Relaxed structures: I-42d ZnSnP2(100) on P4mm PbTiO3(100)

1 cell of ZnSnP2(100) on 4 of PbTiO3(100), with [010] along [011]; the film is strained by +3.7% and −2.3% in the plane and −0.8% along its normal. The learned potential PET-MAD placed the film on the substrate, for up to three pairs of terminations. DFT then relaxed up to 6 Å on each side of the interface, with the rest of the substrate held and the rest of the film rigid, and the same atoms of each slab alone.

The interface (60 O, 32 P, 20 Pb, 16 Sn, 20 Ti and 16 Zn atoms), relaxed in r2SCAN+rVV10:
164
Lattice="3.8953 4.1329 0 -7.7907 8.2659 0 0 0 56" pbc="T T F"
O -1.95 2.581 6.881
O 1.945 2.581 6.881
Pb 0.01 3.959 6.893
O -5.845 6.714 6.881
O -1.95 6.714 6.881
Pb -3.886 8.092 6.893
Pb 0.01 8.092 6.893
Pb -3.886 12.225 6.893
Ti -1.944 2.214 8.729
Ti 1.951 2.214 8.729
O -1.954 4.572 8.742
O 1.941 4.572 8.742
Ti -5.839 6.347 8.729
Ti -1.944 6.347 8.729
O -5.849 8.704 8.742
O -1.954 8.704 8.742
O -0.002 2.579 8.761
O -3.898 6.712 8.761
O -0.002 6.712 8.761
O -3.898 10.844 8.761
O -1.951 2.558 10.733
O 1.944 2.558 10.733
O -5.847 6.691 10.733
O -1.951 6.691 10.733
Pb 0.008 4.118 10.757
Pb -3.887 8.251 10.757
Pb 0.008 8.251 10.757
Pb -3.887 12.384 10.757
Ti -1.948 2.231 12.667
Ti 1.948 2.231 12.667
O 0 2.542 12.667
O -1.948 4.576 12.667
O 1.948 4.576 12.667
Ti -5.843 6.364 12.667
Ti -1.948 6.364 12.667
O -3.895 6.676 12.667
O 0 6.676 12.667
O -5.843 8.709 12.667
O -1.948 8.709 12.667
O -3.895 10.808 12.667
Pb 0 0.016 14.615
O -1.948 2.542 14.615
O 1.948 2.542 14.615
Pb -3.895 4.149 14.615
Pb 0 4.149 14.615
O -5.843 6.676 14.615
O -1.948 6.676 14.615
Pb -3.895 8.282 14.615
Ti -1.948 2.231 16.562
Ti 1.948 2.231 16.562
O 0 2.542 16.562
O -1.948 4.576 16.562
O 1.948 4.576 16.562
Ti -5.843 6.364 16.562
Ti -1.948 6.364 16.562
O -3.895 6.676 16.562
O 0 6.676 16.562
O -5.843 8.709 16.562
O -1.948 8.709 16.562
O -3.895 10.808 16.562
Pb 0 0.016 18.51
O -1.948 2.542 18.51
O 1.948 2.542 18.51
Pb -3.895 4.149 18.51
Pb 0 4.149 18.51
O -5.843 6.676 18.51
O -1.948 6.676 18.51
Pb -3.895 8.282 18.51
Ti -1.954 2.243 20.433
Ti 1.959 2.205 20.434
O -1.959 4.594 20.418
Ti -5.833 6.365 20.427
Ti -1.964 6.361 20.417
O -3.894 6.675 20.434
O -5.83 8.707 20.427
O 0.005 2.54 20.465
O 1.95 4.603 20.499
O -0.015 6.678 20.461
O -1.949 8.728 20.477
O -3.884 10.808 20.458
O 1.988 2.461 22.402
O -1.983 2.618 22.384
O -1.999 6.616 22.428
O -5.782 6.661 22.433
Pb -0.019 0.067 22.513
Pb -3.908 4.196 22.531
Pb 0.005 4.199 22.472
Pb -3.881 8.368 22.609
O 1.943 4.605 24.059
Ti -1.962 2.243 24.217
Ti -1.956 6.344 24.238
Ti -5.826 6.386 24.243
Ti 1.932 2.238 24.256
O -0.012 2.502 24.326
O -1.939 8.749 24.337
O -1.967 4.589 24.383
O -0.024 6.635 24.394
O -5.822 8.752 24.429
O -3.851 10.799 24.397
O -3.885 6.678 24.522
P 2.056 3.301 26.746
P 1.952 5.563 26.807
Sn -3.557 10.819 27.985
Sn 0.073 2.281 28.146
Zn 0.364 6.315 28.32
Zn -4.709 6.535 28.345
P -4.04 4.365 29.169
P -4.151 8.597 29.315
P -0.134 4.405 29.522
P 0.003 0.285 29.713
Sn -2.128 8.463 30.788
Sn -2.159 4.41 30.907
Zn 1.845 4.407 30.854
Zn -5.866 8.549 30.965
P 1.847 2.361 32.117
P 1.71 6.38 32.228
P -5.854 6.482 32.199
P -2.069 6.474 32.354
Sn -0.123 2.338 33.67
Zn -4.021 6.472 33.67
Zn -0.118 6.478 33.673
Sn -4.014 10.614 33.67
P -4.016 4.41 34.898
P -0.035 4.492 35.015
P -4.103 8.457 35.016
P -0.121 0.275 35.148
Sn -2.066 4.415 36.465
Zn 1.822 4.406 36.465
Zn -5.961 8.545 36.467
Sn -2.07 8.537 36.464
P 1.827 2.343 37.693
P 1.74 6.391 37.81
P -5.878 6.558 37.81
P -2.069 6.474 37.942
Sn -0.123 2.338 39.258
Zn -4.021 6.472 39.259
Zn -0.118 6.478 39.262
Sn -4.014 10.614 39.259
P -4.016 4.41 40.487
P -0.035 4.492 40.604
P -4.103 8.457 40.605
P -0.121 0.275 40.736
Sn -2.066 4.415 42.053
Zn 1.822 4.406 42.053
Zn -5.961 8.545 42.056
Sn -2.07 8.537 42.053
P 1.827 2.343 43.281
P 1.74 6.391 43.399
P -5.878 6.558 43.398
P -2.069 6.474 43.531
Zn -0.144 6.462 44.801
Sn -0.083 2.398 44.883
Zn -4.022 6.453 44.853
Sn -4.027 10.663 44.853
P -4.049 4.334 45.956
P -4.046 8.527 46.159
P -0.186 4.55 46.25
P -0.091 0.315 46.455
Zn 1.754 5.331 47.244
Zn -5.822 7.887 47.465
Sn -2.02 8.313 47.644
Sn -2.259 3.982 47.685
P -5.142 6.265 49.007
P -2.947 6.203 49.065

The strained slab of I-42d ZnSnP2(100) alone (32 P, 16 Sn and 16 Zn atoms), relaxed in r2SCAN+rVV10:
64
Lattice="3.8953 4.1329 0 -7.7907 8.2659 0 0 0 35.84" pbc="T T F"
P 2.086 3.3 6.687
P 1.997 5.536 6.721
Sn -3.598 10.836 8.148
Sn 0.086 2.282 8.163
Zn 0.483 6.282 8.353
Zn -4.771 6.521 8.584
P -4.019 4.338 9.267
P -4.145 8.598 9.455
P -0.102 4.401 9.569
P -0.015 0.33 9.804
Zn 1.837 4.416 10.949
Sn -2.105 8.454 10.899
Sn -2.123 4.414 10.979
Zn -5.882 8.559 11.067
P 1.856 2.369 12.218
P 1.724 6.391 12.32
P -5.843 6.486 12.296
P -2.057 6.466 12.452
Sn -0.11 2.33 13.768
Zn -4.009 6.465 13.769
Zn -0.105 6.471 13.772
Sn -4.002 10.606 13.769
P -4.004 4.402 14.997
P -0.023 4.484 15.114
P -4.091 8.45 15.115
P -0.109 0.267 15.246
Sn -2.054 4.407 16.563
Zn 1.834 4.398 16.563
Zn -5.948 8.537 16.566
Sn -2.058 8.53 16.563
P 1.839 2.335 17.791
P 1.752 6.383 17.909
P -5.866 6.551 17.908
P -2.057 6.466 18.041
Sn -0.11 2.33 19.357
Zn -4.009 6.465 19.358
Zn -0.105 6.471 19.36
Sn -4.002 10.606 19.357
P -4.004 4.402 20.586
P -0.023 4.484 20.703
P -4.091 8.45 20.703
P -0.109 0.267 20.835
Sn -2.054 4.407 22.152
Zn 1.834 4.398 22.152
Zn -5.948 8.537 22.154
Sn -2.058 8.53 22.151
P 1.839 2.335 23.38
P 1.752 6.383 23.497
P -5.866 6.551 23.497
P -2.057 6.466 23.629
Zn -0.132 6.455 24.9
Sn -0.071 2.39 24.981
Zn -4.01 6.446 24.952
Sn -4.014 10.655 24.952
P -4.036 4.326 26.055
P -0.174 4.542 26.349
P -4.033 8.519 26.258
P -0.078 0.307 26.553
Zn 1.767 5.324 27.343
Zn -5.81 7.88 27.564
Sn -2.008 8.305 27.742
Sn -2.247 3.974 27.784
P -5.129 6.257 29.105
P -2.935 6.195 29.164

The interface (60 O, 32 P, 20 Pb, 16 Sn, 20 Ti and 16 Zn atoms), relaxed in r2SCAN+rVV10:
164
Lattice="3.8953 4.1329 0 -7.7907 8.2659 0 0 0 56" pbc="T T F"
O 0.003 2.51 7.235
O -3.892 6.643 7.235
O 0.003 6.643 7.235
O -3.892 10.776 7.235
O -1.947 4.601 7.345
O 1.948 4.601 7.345
O -5.842 8.734 7.345
O -1.947 8.734 7.345
Ti -1.95 2.236 7.423
Ti 1.946 2.236 7.423
Ti -5.845 6.369 7.423
Ti -1.95 6.369 7.423
Pb 0 0.076 9.088
Pb -3.896 4.209 9.088
Pb 0 4.209 9.088
Pb -3.896 8.342 9.088
O -1.948 2.512 9.233
O 1.948 2.512 9.233
O -5.843 6.645 9.233
O -1.948 6.645 9.233
Ti -1.954 2.227 11.219
Ti 1.941 2.227 11.219
O 0.001 2.549 11.196
O -1.949 4.594 11.199
O 1.946 4.594 11.199
Ti -5.849 6.36 11.219
Ti -1.954 6.36 11.219
O -3.894 6.682 11.196
O 0.001 6.682 11.196
O -5.845 8.727 11.199
O -1.949 8.727 11.199
O -3.894 10.815 11.196
Pb 0 0.016 13.132
O -1.948 2.542 13.132
O 1.948 2.542 13.132
Pb -3.895 4.149 13.132
Pb 0 4.149 13.132
O -5.843 6.676 13.132
O -1.948 6.676 13.132
Pb -3.895 8.282 13.132
Ti -1.948 2.231 15.08
Ti 1.948 2.231 15.08
O 0 2.542 15.08
O -1.948 4.576 15.08
O 1.948 4.576 15.08
Ti -5.843 6.364 15.08
Ti -1.948 6.364 15.08
O -3.895 6.676 15.08
O 0 6.676 15.08
O -5.843 8.709 15.08
O -1.948 8.709 15.08
O -3.895 10.808 15.08
Pb 0 0.016 17.027
O -1.948 2.542 17.027
O 1.948 2.542 17.027
Pb -3.895 4.149 17.027
Pb 0 4.149 17.027
O -5.843 6.676 17.027
O -1.948 6.676 17.027
Pb -3.895 8.282 17.027
Ti -1.948 2.231 18.975
Ti 1.948 2.231 18.975
O 0 2.542 18.975
O -1.948 4.576 18.975
O 1.948 4.576 18.975
Ti -5.843 6.364 18.975
Ti -1.948 6.364 18.975
O -3.895 6.676 18.975
O 0 6.676 18.975
O -5.843 8.709 18.975
O -1.948 8.709 18.975
O -3.895 10.808 18.975
O -1.964 2.594 20.919
O 1.982 2.557 20.911
Pb -3.857 4.138 20.886
Pb 0.009 4.119 20.898
Pb 3.836 4.142 20.905
O -5.841 6.631 20.95
Pb -3.918 8.302 20.872
O -1.969 6.686 20.959
O 0.009 2.557 22.806
Ti -5.843 6.401 22.835
Ti -1.974 2.217 22.891
Ti 1.916 2.195 22.893
O 1.974 4.563 22.882
Ti -1.942 6.42 22.854
O -3.912 6.684 22.948
O -0.01 6.706 22.899
O -5.818 8.67 22.877
O -3.897 10.865 22.924
O -1.912 4.65 22.986
O -2.04 8.753 23.015
O -1.837 2.528 24.73
Pb -3.942 8.388 24.745
O 1.927 2.519 24.758
Pb -0.031 3.944 24.823
Pb 3.636 4.09 24.797
Pb -3.708 4.083 24.898
O -5.942 6.869 24.916
O -1.993 6.793 24.952
P -2.176 10.096 26.303
P -1.881 5.968 26.379
Sn -4.007 6.553 27.744
Sn 0.372 6.714 27.685
Zn -3.721 10.731 27.9
Zn -0.917 2.499 28.267
P -0.213 0.376 28.938
P -0.289 4.569 29.051
P -4.005 8.74 29.082
P -4.097 4.535 29.249
Sn 1.703 4.478 30.542
Zn -2.156 4.557 30.549
Sn -6.032 8.661 30.54
Zn -2.139 8.653 30.55
P -2.139 6.6 31.776
P -2.046 2.526 31.869
P -6.133 6.51 31.884
P 1.754 2.448 32.023
Zn -0.198 2.446 33.34
Sn -4.09 6.578 33.34
Sn -0.191 6.588 33.34
Zn -4.085 10.718 33.343
P -0.193 0.384 34.568
P -0.28 4.432 34.686
P -4.002 8.732 34.685
P -4.089 4.514 34.818
Zn -2.138 4.519 36.137
Sn 1.753 4.511 36.134
Zn -2.145 8.646 36.135
Sn -6.034 8.654 36.134
P -2.141 6.583 37.362
P -2.055 2.532 37.48
P -6.123 6.498 37.48
P 1.754 2.448 37.612
Zn -0.198 2.446 38.929
Sn -4.09 6.578 38.928
Sn -0.191 6.588 38.929
Zn -4.085 10.718 38.931
P -0.193 0.384 40.157
P -0.28 4.432 40.274
P -4.002 8.732 40.274
P -4.089 4.514 40.406
Zn -2.138 4.519 41.726
Sn 1.753 4.511 41.723
Zn -2.145 8.646 41.723
Sn -6.034 8.654 41.723
P -2.141 6.583 42.951
P -2.055 2.532 43.068
P -6.123 6.498 43.069
P 1.754 2.448 43.201
Zn -0.199 2.427 44.523
Sn -0.203 6.637 44.523
Zn -4.112 10.702 44.471
Sn -4.051 6.638 44.553
P -0.226 0.308 45.626
P -0.223 4.501 45.829
P -4.154 8.79 45.92
P -4.058 4.555 46.125
Zn -2.213 9.571 46.914
Zn -1.999 3.861 47.135
Sn 1.803 4.287 47.314
Sn -6.227 8.222 47.355
P -1.319 2.239 48.676
P 0.876 2.177 48.735
